Relaxed point defects in CsDySe2 (R-3m)

Each is one defect in a periodic cell, named by the atoms that it adds and removes. Nearby atoms may have rearranged, and its site needn't be the most stable one. Unless it was free, the lattice is the bulk crystal's, which may come from another functional.

One Se vacancy (Cs12Dy12Se23, charge +2), relaxed in r2SCAN+rVV10:
47
Lattice="-8.4006 2.425 -8.3115 -2.1001 -8.4877 -8.3115 -10.5007 1.2125 8.3115" pbc="T T T"
Cs -10.499 -6.059 -16.614
Se -12.525 -4.892 -13.916
Dy -10.49 -3.372 -12.641
Se -6.359 -6.093 -10.919
Se -8.46 -2.456 -10.916
Se -12.537 -2.449 -10.913
Cs -4.225 -4.877 -8.317
Cs -16.811 -4.825 -8.331
Cs -12.63 -4.824 -8.255
Cs -10.464 -1.181 -8.305
Cs -6.339 -1.217 -8.318
Cs -8.382 -4.834 -8.248
Se -12.711 -0.061 -5.775
Se -8.387 -7.28 -5.706
Se -14.723 -3.65 -5.699
Se -10.5 -3.618 -5.706
Se -6.286 -3.629 -5.694
Se -18.968 -3.674 -5.63
Se -8.401 0.091 -5.605
Dy -10.747 1.073 -4.324
Dy -6.071 1.094 -4.326
Dy -10.477 -6.045 -4.156
Dy -8.398 -2.411 -4.15
Dy -14.643 -6.062 -4.131
Dy -6.29 -6.063 -4.149
Dy -12.638 -2.472 -4.135
Dy -16.822 -2.432 -4.141
Dy -4.204 -2.426 -4.113
Dy -14.763 1.207 -4.136
Se -12.59 -4.849 -2.584
Se -8.386 -4.838 -2.612
Se -14.727 -1.225 -2.594
Se -10.497 -1.162 -2.617
Se -2.092 -1.206 -2.597
Se -6.29 -1.143 -2.603
Se -16.798 2.438 -2.586
Se -12.558 2.406 -2.617
Cs -12.582 0.013 -0.067
Cs -10.484 -3.656 -0.019
Cs -6.335 -3.653 -0.038
Cs -4.157 0.019 0.006
Cs -8.397 -0.033 0.054
Se -12.597 -2.314 2.535
Se -14.606 1.165 2.539
Se -8.423 -2.434 2.61
Se -10.485 1.222 2.595
Dy -10.474 -1.162 4.179

One Dy vacancy (Cs12Dy11Se24, charge -3), relaxed in r2SCAN+rVV10:
47
Lattice="-8.4006 2.425 -8.3115 -2.1001 -8.4877 -8.3115 -10.5007 1.2125 8.3115" pbc="T T T"
Dy -10.503 -3.64 -12.472
Se -10.5 -6.066 -10.896
Se -6.336 -6.061 -10.927
Se -8.412 -2.463 -10.927
Se -12.554 -2.428 -10.906
Cs -16.841 -4.843 -8.399
Cs -4.294 -4.843 -8.314
Cs -6.339 -1.306 -8.315
Cs -14.584 -1.149 -8.292
Cs -10.46 -1.128 -8.317
Cs -12.558 -4.866 -8.233
Cs -8.457 -4.887 -8.227
Se -8.239 -7.352 -5.778
Se -14.724 -3.635 -5.761
Se -10.482 -3.467 -5.778
Se -4.162 -7.285 -5.709
Se -18.897 -3.641 -5.731
Se -6.301 -3.645 -5.691
Se -12.58 0.004 -5.666
Se -8.388 0.029 -5.706
Dy -14.61 -6.058 -4.186
Dy -12.558 -2.507 -4.16
Dy -16.8 -2.43 -4.163
Dy -4.198 -2.429 -4.16
Dy -10.496 1.212 -4.158
Dy -6.299 1.205 -4.159
Dy -14.742 1.284 -4.16
Dy -6.384 -6.078 -4.133
Dy -8.45 -2.502 -4.133
Se -14.716 -1.225 -2.651
Se -10.496 -1.191 -2.563
Se -6.276 -1.177 -2.595
Se -2.098 -1.215 -2.627
Se -12.576 2.412 -2.559
Se -12.759 -4.783 -2.539
Se -8.229 -4.759 -2.503
Se -16.816 2.247 -2.541
Cs -12.541 -7.245 -0.091
Cs -10.511 -3.685 -0.089
Cs -12.715 -0.072 -0.026
Cs -4.103 -0.015 -0.006
Cs -8.388 0.04 0.081
Se -10.667 1.112 2.494
Se -12.621 -2.47 2.587
Se -8.404 -2.453 2.552
Se -14.745 1.209 2.588
Dy -10.448 -1.144 4.126

One Dy vacancy (Cs12Dy11Se24, charge -2, atomic moments summing to 0.6 μB), relaxed in r2SCAN+rVV10:
47
Lattice="-8.4006 2.425 -8.3115 -2.1001 -8.4877 -8.3115 -10.5007 1.2125 8.3115" pbc="T T T"
Dy -10.497 -3.644 -12.471
Se -10.494 -6.064 -10.896
Se -6.336 -6.056 -10.92
Se -8.408 -2.451 -10.919
Se -12.564 -2.432 -10.908
Cs -16.833 -4.849 -8.384
Cs -12.568 -4.86 -8.25
Cs -4.287 -4.847 -8.303
Cs -6.334 -1.289 -8.296
Cs -14.604 -1.155 -8.295
Cs -10.464 -1.144 -8.334
Cs -8.446 -4.885 -8.24
Se -8.25 -7.352 -5.767
Se -4.162 -7.291 -5.71
Se -18.905 -3.645 -5.736
Se -14.72 -3.627 -5.746
Se -6.304 -3.643 -5.692
Se -10.492 -3.482 -5.746
Se -12.562 -0.004 -5.688
Se -8.39 0.018 -5.711
Dy -14.645 -6.049 -4.17
Dy -16.812 -2.432 -4.172
Dy -4.198 -2.429 -4.16
Dy -6.3 1.211 -4.16
Dy -14.712 1.258 -4.183
Dy -6.353 -6.086 -4.149
Dy -12.584 -2.477 -4.136
Dy -8.43 -2.476 -4.126
Dy -10.487 1.21 -4.147
Se -12.749 -4.782 -2.553
Se -14.737 -1.217 -2.632
Se -10.495 -1.195 -2.562
Se -6.276 -1.179 -2.595
Se -2.093 -1.216 -2.626
Se -16.807 2.26 -2.575
Se -12.577 2.406 -2.571
Se -8.253 -4.777 -2.534
Cs -12.552 -7.249 -0.08
Cs -10.516 -3.683 -0.077
Cs -12.695 -0.066 -0.024
Cs -4.111 -0.011 -0.016
Cs -8.384 0.036 0.066
Se -10.644 1.131 2.526
Se -12.622 -2.467 2.587
Se -8.402 -2.45 2.556
Se -14.735 1.211 2.588
Dy -10.469 -1.17 4.118

One interstitial Se atom (Cs12Dy12Se25, charge -1, atomic moments summing to 0.6 μB), loosely relaxed in r2SCAN+rVV10:
49
Lattice="-8.4006 2.425 -8.3115 -2.1001 -8.4877 -8.3115 -10.5007 1.2125 8.3115" pbc="T T T"
Dy -10.461 -3.617 -12.446
Se -12.587 -2.376 -10.957
Se -10.479 -6.04 -10.861
Se -6.309 -6.046 -10.936
Se -8.367 -2.419 -10.889
Cs -4.05 -5.495 -8.536
Cs -16.782 -4.817 -8.293
Cs -12.583 -4.822 -8.314
Cs -8.28 -4.792 -8.32
Cs -10.509 -1.198 -8.333
Se -4.655 -2.876 -7.063
Se -8.349 -7.307 -5.735
Se -18.902 -3.624 -5.719
Se -14.683 -3.596 -5.727
Se -10.51 -3.576 -5.737
Se -12.568 0.025 -5.708
Se -4.202 -7.297 -5.641
Se -8.446 0.028 -5.65
Se -6.657 -3.781 -5.533
Dy -4.203 -2.432 -4.397
Dy -14.674 -6.047 -4.184
Dy -10.432 -6.025 -4.237
Dy -12.611 -2.399 -4.158
Dy -6.306 -6.108 -4.075
Dy -16.777 -2.4 -4.149
Dy -8.48 -2.369 -4.053
Dy -14.684 1.193 -4.146
Dy -10.497 1.235 -4.104
Dy -6.295 1.242 -4.145
Se -12.486 -4.855 -2.701
Se -16.731 2.522 -2.658
Se -14.705 -1.222 -2.598
Se -6.268 -1.207 -2.644
Se -2.092 -1.188 -2.636
Se -8.429 -4.851 -2.536
Se -10.559 -1.176 -2.538
Se -12.605 2.404 -2.548
Cs -17.092 0.372 -0.111
Cs -10.506 -3.615 0.014
Cs -6.27 -3.61 -0.023
Cs -12.604 0.033 0.046
Cs -8.384 0.009 0.001
Cs -4.216 -0.036 -0.023
Cs -18.853 3.612 -0.002
Se -8.352 -2.415 2.591
Se -10.46 1.234 2.582
Se -14.679 1.424 2.633
Se -12.339 -2.488 2.671
Dy -10.453 -1.18 4.175

One interstitial Dy atom (Cs12Dy13Se24, charge +3), relaxed in r2SCAN+rVV10:
49
Lattice="-8.4006 2.425 -8.3115 -2.1001 -8.4877 -8.3115 -10.5007 1.2125 8.3115" pbc="T T T"
Dy -10.53 -3.764 -12.411
Se -10.558 -6.096 -10.855
Se -6.367 -6.035 -10.859
Se -12.615 -2.497 -10.859
Se -8.409 -2.498 -10.856
Cs -8.456 -4.884 -8.264
Cs -16.762 -4.783 -8.297
Cs -12.62 -4.834 -8.292
Cs -4.246 -4.832 -8.292
Cs -6.305 -1.261 -8.292
Cs -14.702 -1.213 -8.276
Cs -10.493 -1.182 -8.308
Cs -8.419 2.416 -8.297
Se -8.41 -7.28 -5.703
Se -4.193 -7.269 -5.72
Se -18.931 -3.657 -5.677
Se -6.341 -3.662 -5.715
Se -14.7 -3.609 -5.692
Se -10.509 -3.642 -5.703
Se -12.586 0.009 -5.741
Se -8.392 0.002 -5.721
Dy -6.316 -6.11 -4.179
Dy -16.826 -2.441 -4.156
Dy -12.569 -2.368 -4.187
Dy -8.449 -2.415 -4.18
Dy -14.636 1.213 -4.186
Dy -10.495 1.216 -4.208
Dy -10.369 -5.986 -4.077
Dy -6.424 1.249 -4.1
Dy -14.667 -5.679 -3.908
Dy -4.541 -2.619 -3.946
Se -2.103 -1.215 -2.872
Se -8.34 -4.815 -2.587
Se -14.726 -1.226 -2.648
Se -10.478 -1.209 -2.637
Se -12.586 2.442 -2.637
Se -12.519 -4.777 -2.524
Se -6.371 -1.188 -2.544
Se -16.697 2.46 -2.524
Cs -12.614 -0.009 -0.481
Cs -10.42 -3.639 0.013
Cs -8.401 -0.027 0.02
Cs -4.172 -0.006 0.004
Se -12.601 -2.587 2.598
Se -8.376 -2.439 2.622
Se -14.842 1.287 2.601
Se -10.356 1.3 2.629
Dy -12.594 0.002 2.706
Dy -10.153 -1.378 4.408

One interstitial Dy atom (Cs12Dy13Se24, charge +2, atomic moments summing to 0.8 μB), loosely relaxed in r2SCAN+rVV10:
49
Lattice="-8.4006 2.425 -8.3115 -2.1001 -8.4877 -8.3115 -10.5007 1.2125 8.3115" pbc="T T T"
Dy -10.522 -3.73 -12.41
Se -10.568 -6.09 -10.857
Se -12.624 -2.488 -10.854
Se -6.39 -6.028 -10.837
Se -8.401 -2.521 -10.838
Cs -8.464 -4.894 -8.257
Cs -16.777 -4.802 -8.292
Cs -12.618 -4.82 -8.292
Cs -4.233 -4.833 -8.293
Cs -6.314 -1.26 -8.294
Cs -14.702 -1.212 -8.266
Cs -10.495 -1.172 -8.315
Se -8.392 -7.275 -5.698
Se -4.187 -7.272 -5.712
Se -18.946 -3.657 -5.682
Se -6.321 -3.659 -5.701
Se -14.707 -3.62 -5.697
Se -10.492 -3.633 -5.7
Se -12.595 0.005 -5.735
Se -8.4 0.01 -5.714
Dy -6.311 -6.105 -4.167
Dy -12.577 -2.398 -4.191
Dy -8.434 -2.413 -4.174
Dy -14.66 1.221 -4.19
Dy -10.5 1.212 -4.201
Dy -10.387 -5.995 -4.063
Dy -16.824 -2.459 -4.148
Dy -6.403 1.25 -4.092
Dy -4.461 -2.586 -3.961
Dy -14.706 -5.773 -3.933
Se -2.087 -1.221 -2.843
Se -14.731 -1.228 -2.657
Se -8.335 -4.81 -2.576
Se -10.477 -1.213 -2.632
Se -12.593 2.435 -2.622
Se -12.526 -4.778 -2.53
Se -6.351 -1.199 -2.55
Se -16.722 2.442 -2.54
Cs -12.631 -0.048 -0.485
Cs -10.447 -3.631 0.024
Cs -8.373 -0.041 0.014
Cs -4.157 -0.01 -0.005
Cs -0.029 -0.015 -0.008
Se -12.6 -2.545 2.638
Se -8.389 -2.451 2.629
Dy -12.538 0.115 2.629
Se -14.885 1.287 2.604
Se -10.255 1.337 2.589
Dy -10.25 -1.39 4.384

Se in place of one Cs atom (Cs11Dy12Se25, charge +1), relaxed in r2SCAN+rVV10:
48
Lattice="-8.4006 2.425 -8.3115 -2.1001 -8.4877 -8.3115 -10.5007 1.2125 8.3115" pbc="T T T"
Se -10.502 -5.116 -15.469
Se -12.445 -5.064 -14.075
Dy -10.487 -3.57 -12.38
Se -6.379 -6.015 -11.041
Se -8.377 -2.428 -10.96
Se -10.508 -6.081 -10.932
Se -12.602 -2.446 -10.945
Cs -16.876 -4.925 -8.392
Cs -8.402 -4.828 -8.35
Cs -12.614 -4.836 -8.335
Cs -14.68 -1.249 -8.304
Cs -10.414 -1.067 -8.335
Cs -6.405 -1.064 -8.331
Se -8.33 -7.249 -5.778
Se -19.049 -3.848 -5.764
Se -6.289 -3.658 -5.751
Se -14.777 -3.634 -5.751
Se -10.508 -3.643 -5.765
Se -12.575 -0.026 -5.718
Se -8.412 -0.075 -5.647
Dy -14.721 -6.076 -4.197
Dy -10.548 -6.081 -4.207
Dy -12.603 -2.496 -4.204
Dy -8.412 -2.489 -4.187
Dy -4.162 -2.435 -4.195
Dy -14.679 1.261 -4.229
Dy -6.409 -5.963 -4.124
Dy -16.667 -2.301 -4.102
Dy -10.48 1.012 -4.069
Dy -6.343 1.014 -4.076
Se -12.62 -4.895 -2.651
Se -2.085 -1.201 -2.669
Se -16.793 2.431 -2.69
Se -12.534 2.464 -2.711
Se -8.42 -4.885 -2.604
Se -10.516 -1.332 -2.568
Se -6.291 -1.326 -2.572
Se -14.671 -1.168 -2.606
Cs -14.714 -3.679 -0.072
Cs -4.091 -0.001 -0.094
Cs -10.524 -3.721 -0.03
Cs -12.616 0.006 -0.008
Cs -8.38 -0.02 -0.006
Se -10.516 1.209 2.536
Se -12.598 -2.485 2.581
Se -8.395 -2.444 2.558
Se -14.739 1.185 2.583
Dy -10.494 -1.18 4.119

Se in place of one Cs atom (Cs11Dy12Se25, charge +3), loosely relaxed in r2SCAN+rVV10:
48
Lattice="-8.4006 2.425 -8.3115 -2.1001 -8.4877 -8.3115 -10.5007 1.2125 8.3115" pbc="T T T"
Dy -10.346 -3.625 -12.393
Se -12.672 -2.5 -11.068
Se -10.507 -6.095 -10.946
Se -6.166 -6.076 -10.887
Se -8.313 -2.401 -10.927
Cs -10.566 -1.198 -8.453
Cs -12.645 -4.861 -8.384
Cs -8.448 -4.91 -8.394
Cs -16.958 -4.905 -8.253
Se -9.27 1.931 -7.167
Se -6.453 -3.729 -5.843
Se -14.698 -3.642 -5.769
Se -10.521 -3.546 -5.836
Se -12.557 0.045 -5.774
Se -8.348 0.203 -5.762
Se -8.492 -7.332 -5.708
Se -4.031 -7.307 -5.742
Se -18.856 -3.652 -5.639
Dy -4.474 -2.605 -4.376
Dy -10.609 -5.941 -4.328
Dy -14.617 1.097 -4.296
Dy -14.58 -5.949 -4.21
Dy -16.748 -2.433 -4.156
Dy -12.626 -2.386 -4.221
Dy -6.515 -6.101 -4.133
Dy -8.516 -2.535 -4.139
Dy -6.136 1.288 -4.078
Dy -10.563 1.188 -4.04
Se -12.554 -4.721 -2.712
Se -6.356 -1.26 -2.731
Se -8.498 -4.885 -2.638
Se -14.691 -1.161 -2.624
Se -10.505 -1.232 -2.627
Se -12.712 2.418 -2.621
Cs -14.569 -3.674 -0.067
Cs -6.314 -3.685 -0.08
Cs -8.418 -0.052 -0.057
Cs -4.218 -0.015 -0.053
Cs -16.821 0.138 -0.057
Cs -10.616 -3.817 0.016
Cs -12.628 -0.029 0.002
Se -8.351 -2.458 2.543
Se -10.529 1.189 2.533
Se -12.637 -2.402 2.675
Se -14.601 1.14 2.74
Dy -10.436 -1.314 3.97
Se -8.859 0.31 5.846
Se -11.223 0.259 6.244

Se in place of one Cs atom (Cs11Dy12Se25, charge -1), relaxed in r2SCAN+rVV10:
48
Lattice="-8.4006 2.425 -8.3115 -2.1001 -8.4877 -8.3115 -10.5007 1.2125 8.3115" pbc="T T T"
Dy -10.617 -3.636 -12.413
Se -6.338 -6.053 -10.974
Se -8.411 -2.463 -10.968
Se -10.526 -6.077 -10.859
Se -12.638 -2.398 -10.866
Cs -16.84 -4.862 -8.346
Cs -12.647 -4.847 -8.321
Cs -8.345 -4.822 -8.337
Cs -14.728 -1.234 -8.311
Cs -10.388 -1.048 -8.327
Se -20.108 -4.274 -7.808
Se -8.387 -7.288 -5.769
Se -10.505 -3.623 -5.775
Se -19.075 -3.739 -5.711
Se -14.743 -3.635 -5.748
Se -6.294 -3.636 -5.748
Se -12.617 -0.012 -5.734
Se -4.261 -7.3 -5.596
Se -8.444 -0.035 -5.605
Dy -14.71 -6.074 -4.194
Dy -10.527 -6.079 -4.203
Dy -6.34 -6.06 -4.157
Dy -12.609 -2.455 -4.188
Dy -8.421 -2.463 -4.165
Dy -16.748 -2.394 -4.155
Dy -4.205 -2.433 -4.175
Dy -14.726 1.217 -4.183
Dy -6.358 1.108 -4.098
Dy -10.533 1.194 -4.126
Se -12.608 -4.874 -2.713
Se -2.09 -1.206 -2.67
Se -16.823 2.427 -2.713
Se -8.438 -4.873 -2.622
Se -6.297 -1.262 -2.559
Se -14.739 -1.241 -2.601
Se -10.551 -1.247 -2.603
Se -12.658 2.401 -2.593
Cs -14.532 -3.92 -0.006
Cs -10.498 -3.625 -0.035
Cs -12.696 -0.057 -0.003
Cs -8.418 -0.04 -0.01
Cs -3.999 0.013 -0.013
Cs -16.96 0.267 -0.009
Se -10.537 1.188 2.528
Se -12.633 -2.47 2.602
Se -8.411 -2.462 2.569
Se -14.757 1.2 2.604
Dy -10.514 -1.218 4.121

Se in place of one Cs atom (Cs11Dy12Se25, charge -3), relaxed in r2SCAN+rVV10:
48
Lattice="-8.4006 2.425 -8.3115 -2.1001 -8.4877 -8.3115 -10.5007 1.2125 8.3115" pbc="T T T"
Se -12.607 -4.862 -13.758
Dy -10.5 -3.641 -12.359
Se -6.219 -6.087 -10.888
Se -8.381 -2.342 -10.889
Se -12.58 -2.337 -10.838
Se -10.504 -6.063 -10.745
Cs -3.974 -5.243 -8.314
Cs -17.321 -4.854 -8.314
Cs -8.281 -4.781 -8.323
Cs -12.661 -4.746 -8.313
Cs -10.243 -0.764 -8.313
Se -8.289 -7.274 -5.802
Se -14.789 -3.613 -5.79
Se -10.444 -3.544 -5.797
Se -6.295 -3.636 -5.724
Se -12.559 0.026 -5.728
Se -18.921 -3.649 -5.466
Se -8.413 0.002 -5.446
Dy -14.698 -6.066 -4.269
Dy -10.487 -6.057 -4.297
Dy -12.62 -2.419 -4.214
Dy -4.19 -2.42 -4.2
Dy -14.706 1.194 -4.215
Dy -6.295 -6.044 -4.101
Dy -16.811 -2.434 -4.115
Dy -8.382 -2.43 -4.103
Dy -10.516 1.204 -4.019
Dy -6.304 1.215 -4.047
Se -12.589 -4.851 -2.871
Se -2.082 -1.202 -2.849
Se -8.444 -4.876 -2.589
Se -14.708 -1.214 -2.592
Se -10.559 -1.309 -2.518
Se -6.211 -1.239 -2.527
Se -12.711 2.423 -2.515
Se -12.601 -7.274 -0.002
Cs -10.762 -4.084 -0.004
Cs -6.301 -3.638 -0.002
Cs -12.721 -0.071 0.007
Cs -8.341 -0.106 -0.003
Cs -3.681 0.002 -0.002
Cs -17.026 0.395 -0.002
Se -10.499 1.213 2.427
Se -8.422 -2.515 2.525
Se -12.62 -2.508 2.572
Se -14.783 1.234 2.573
Dy -10.502 -1.208 4.043
Se -8.395 0.009 5.444

Se in place of one Cs atom (Cs11Dy12Se25, charge +2, atomic moments summing to 0.7 μB), relaxed in r2SCAN+rVV10:
48
Lattice="-8.4006 2.425 -8.3115 -2.1001 -8.4877 -8.3115 -10.5007 1.2125 8.3115" pbc="T T T"
Dy -10.357 -3.61 -12.4
Se -10.497 -6.096 -10.989
Se -12.624 -2.452 -10.987
Se -6.188 -6.077 -10.921
Se -8.312 -2.376 -10.942
Cs -8.424 -4.912 -8.387
Cs -12.61 -4.846 -8.398
Cs -10.45 -1.131 -8.403
Cs -17 -4.955 -8.286
Se -9.419 1.993 -6.798
Se -6.408 -3.753 -5.792
Se -14.701 -3.63 -5.805
Se -10.485 -3.593 -5.808
Se -12.574 -0.01 -5.827
Se -8.486 -7.329 -5.671
Se -4.159 -7.029 -5.704
Se -8.191 -0.108 -5.703
Se -18.855 -3.652 -5.648
Dy -10.61 -5.964 -4.27
Dy -4.416 -2.606 -4.341
Dy -14.54 1.083 -4.333
Dy -14.598 -5.966 -4.244
Dy -16.751 -2.439 -4.179
Dy -12.596 -2.41 -4.247
Dy -10.47 1.17 -4.216
Dy -6.478 -6.114 -4.088
Dy -8.461 -2.497 -4.123
Dy -6.164 1.225 -4.112
Se -12.588 -4.71 -2.719
Se -14.675 -1.16 -2.655
Se -10.496 -1.214 -2.655
Se -8.503 -4.921 -2.587
Se -6.247 -1.285 -2.641
Se -12.646 2.371 -2.647
Cs -14.587 -3.66 -0.111
Cs -6.32 -3.693 -0.069
Cs -8.376 -0.036 -0.077
Cs -4.128 0.016 -0.056
Cs -16.76 0.074 -0.066
Cs -10.622 -3.807 0.006
Cs -12.583 -0.031 -0.039
Se -10.488 1.215 2.482
Se -12.629 -2.404 2.626
Se -8.344 -2.424 2.556
Se -14.589 1.118 2.699
Dy -10.467 -1.283 3.944
Se -11.654 0.327 6.005
Se -9.247 0.359 6.006

Se in place of one Cs atom (Cs11Dy12Se25, charge -2, atomic moments summing to 0.6 μB), relaxed in r2SCAN+rVV10:
48
Lattice="-8.4006 2.425 -8.3115 -2.1001 -8.4877 -8.3115 -10.5007 1.2125 8.3115" pbc="T T T"
Se -12.6 -4.863 -13.82
Dy -10.5 -3.641 -12.378
Se -6.238 -6.08 -10.894
Se -12.586 -2.355 -10.859
Se -8.386 -2.362 -10.893
Se -10.507 -6.064 -10.782
Cs -17.199 -4.854 -8.316
Cs -12.649 -4.769 -8.312
Cs -8.318 -4.802 -8.32
Cs -10.299 -0.867 -8.311
Se -8.312 -7.28 -5.786
Se -14.773 -3.615 -5.769
Se -10.46 -3.559 -5.784
Se -6.291 -3.633 -5.73
Se -12.57 0.018 -5.715
Se -18.921 -3.649 -5.53
Se -8.41 0.006 -5.508
Dy -10.486 -6.054 -4.276
Dy -14.7 -6.063 -4.249
Dy -12.617 -2.424 -4.201
Dy -4.191 -2.42 -4.194
Dy -14.708 1.2 -4.2
Dy -6.295 -6.049 -4.117
Dy -16.814 -2.432 -4.121
Dy -8.385 -2.428 -4.117
Dy -6.304 1.216 -4.065
Dy -10.516 1.204 -4.041
Se -12.59 -4.857 -2.81
Se -2.083 -1.201 -2.788
Se -8.433 -4.87 -2.602
Se -14.71 -1.217 -2.589
Se -10.543 -1.292 -2.534
Se -6.232 -1.234 -2.547
Se -12.69 2.429 -2.532
Cs -10.7 -3.981 -0.004
Cs -14.527 -3.936 -0.003
Cs -6.303 -3.639 -0.003
Cs -8.357 -0.082 -0.003
Cs -12.686 -0.049 0.004
Cs -3.799 0.002 0
Cs -16.971 0.295 -0.002
Se -18.894 3.636 0.001
Se -8.416 -2.497 2.543
Se -10.497 1.214 2.469
Se -12.617 -2.489 2.58
Se -14.765 1.23 2.581
Dy -10.502 -1.211 4.064
Se -8.401 0.013 5.503

Se in place of one Dy atom (Cs12Dy11Se25, charge -1), relaxed in r2SCAN+rVV10:
48
Lattice="-8.4006 2.425 -8.3115 -2.1001 -8.4877 -8.3115 -10.5007 1.2125 8.3115" pbc="T T T"
Dy -10.499 -3.645 -12.464
Se -10.511 -6.05 -10.879
Se -6.373 -6.033 -10.868
Se -12.515 -2.381 -10.883
Se -8.401 -2.415 -10.912
Cs -16.793 -4.788 -8.313
Cs -12.589 -4.811 -8.267
Cs -4.294 -4.807 -8.288
Cs -14.596 -1.167 -8.297
Cs -10.458 -1.126 -8.283
Cs -8.453 -4.805 -8.248
Cs -6.322 -1.223 -8.245
Se -8.139 -7.299 -5.789
Se -10.496 -3.509 -5.76
Se -4.206 -7.251 -5.676
Se -18.909 -3.633 -5.71
Se -14.716 -3.622 -5.701
Se -6.286 -3.603 -5.677
Se -12.585 0.009 -5.679
Se -8.398 0.043 -5.681
Dy -16.811 -2.441 -4.151
Dy -14.692 1.165 -4.212
Dy -14.716 -5.967 -4.05
Dy -12.538 -2.514 -4.141
Dy -8.456 -2.495 -4.133
Dy -4.188 -2.381 -4.148
Dy -10.507 1.229 -4.132
Dy -6.313 1.214 -4.148
Dy -6.282 -5.972 -4.024
Se -14.735 -1.184 -2.627
Se -10.499 -1.182 -2.561
Se -6.273 -1.17 -2.593
Se -2.043 -1.211 -2.629
Se -12.632 2.428 -2.577
Se -12.762 -4.784 -2.516
Se -8.249 -4.771 -2.514
Se -16.824 2.334 -2.525
Cs -10.513 -3.7 -0.097
Cs -12.686 -0.052 -0.068
Cs -4.092 -0.028 -0.05
Cs -12.609 -7.202 0.014
Cs -8.382 -0.01 0.011
Se -10.74 1.164 2.52
Se -8.407 -2.496 2.555
Se -12.613 -2.45 2.578
Se -14.697 1.241 2.603
Se -8.397 1.199 3.639
Dy -10.508 -1.275 4.079

Se in place of one Dy atom (Cs12Dy11Se25, charge -3), loosely relaxed in r2SCAN+rVV10:
48
Lattice="-8.4006 2.425 -8.3115 -2.1001 -8.4877 -8.3115 -10.5007 1.2125 8.3115" pbc="T T T"
Dy -10.468 -3.618 -12.464
Se -6.271 -6.057 -10.934
Se -10.455 -6.032 -10.882
Se -12.515 -2.381 -10.907
Se -8.369 -2.434 -10.916
Cs -16.699 -4.819 -8.312
Cs -12.505 -4.712 -8.307
Cs -14.559 -1.119 -8.274
Cs -10.42 -1.102 -8.291
Cs -8.419 -4.855 -8.222
Cs -4.383 -4.805 -8.248
Cs -6.339 -1.33 -8.245
Se -8.121 -7.328 -5.804
Se -4.121 -7.257 -5.691
Se -18.871 -3.63 -5.733
Se -14.64 -3.618 -5.715
Se -10.46 -3.453 -5.749
Se -12.541 0.045 -5.657
Se -8.357 0.045 -5.688
Se -6.298 -3.617 -5.643
Dy -16.78 -2.433 -4.183
Dy -4.183 -2.388 -4.154
Dy -14.706 1.326 -4.17
Dy -14.457 -6.041 -4.122
Dy -6.34 -6.048 -4.103
Dy -8.431 -2.482 -4.096
Dy -12.527 -2.444 -4.138
Dy -10.452 1.242 -4.141
Dy -6.253 1.219 -4.147
Se -14.758 -1.192 -2.717
Se -2.075 -1.214 -2.627
Se -6.258 -1.15 -2.563
Se -12.536 2.43 -2.553
Se -8.209 -4.754 -2.48
Se -10.459 -1.148 -2.536
Se -12.797 -4.576 -2.372
Se -16.662 2.212 -2.347
Cs -12.903 -0.21 -0.202
Cs -12.512 -7.202 -0.077
Cs -10.447 -3.642 -0.055
Cs -4.04 -0.006 -0.017
Cs -8.357 0.108 0.117
Se -11.083 1.114 2.042
Se -12.612 -2.456 2.584
Se -8.376 -2.416 2.558
Se -14.719 1.226 2.615
Se -9.436 1.323 3.833
Dy -10.454 -1.161 4.108

Se in place of one Dy atom (Cs12Dy11Se25, charge -5), relaxed in r2SCAN+rVV10:
48
Lattice="-8.4006 2.425 -8.3115 -2.1001 -8.4877 -8.3115 -10.5007 1.2125 8.3115" pbc="T T T"
Se -12.419 -4.864 -13.984
Dy -10.449 -3.58 -12.455
Se -6.376 -6.046 -10.897
Se -8.4 -2.395 -10.944
Se -10.526 -6.028 -10.85
Se -12.48 -2.359 -10.849
Cs -16.751 -4.851 -8.312
Cs -4.37 -4.902 -8.256
Cs -14.576 -1.11 -8.252
Cs -10.387 -1.061 -8.313
Cs -12.546 -4.787 -8.216
Cs -8.504 -4.845 -8.218
Cs -6.465 -1.655 -8.139
Se -7.624 -7.255 -6.092
Se -10.469 -3.398 -5.76
Se -18.899 -3.652 -5.718
Se -14.722 -3.575 -5.747
Se -8.409 0.024 -5.639
Se -12.597 0.052 -5.64
Se -6.268 -3.639 -5.535
Dy -14.706 -6.016 -4.241
Dy -16.834 -2.382 -4.159
Dy -14.909 1.571 -4.203
Dy -6.268 -6.065 -4.097
Dy -12.595 -2.458 -4.142
Dy -4.143 -2.389 -4.139
Dy -10.527 1.232 -4.126
Dy -6.342 1.228 -4.096
Dy -8.461 -2.497 -4.049
Se -14.767 -1.221 -2.744
Se -1.991 -1.163 -2.693
Se -12.819 -4.751 -2.538
Se -8.21 -4.771 -2.464
Se -10.519 -1.168 -2.499
Se -6.278 -1.158 -2.525
Se -12.581 2.459 -2.549
Se -16.728 1.883 -1.989
Cs -13.052 -0.131 -0.176
Cs -12.5 -7.217 -0.073
Cs -10.546 -3.687 -0.074
Cs -3.882 -0.161 -0.13
Cs -8.411 0.156 0.215
Se -11.246 1.171 2.143
Se -8.423 -2.514 2.508
Se -12.618 -2.425 2.588
Se -14.9 1.207 2.625
Se -8.378 1.048 3.541
Dy -10.233 -0.854 4.072
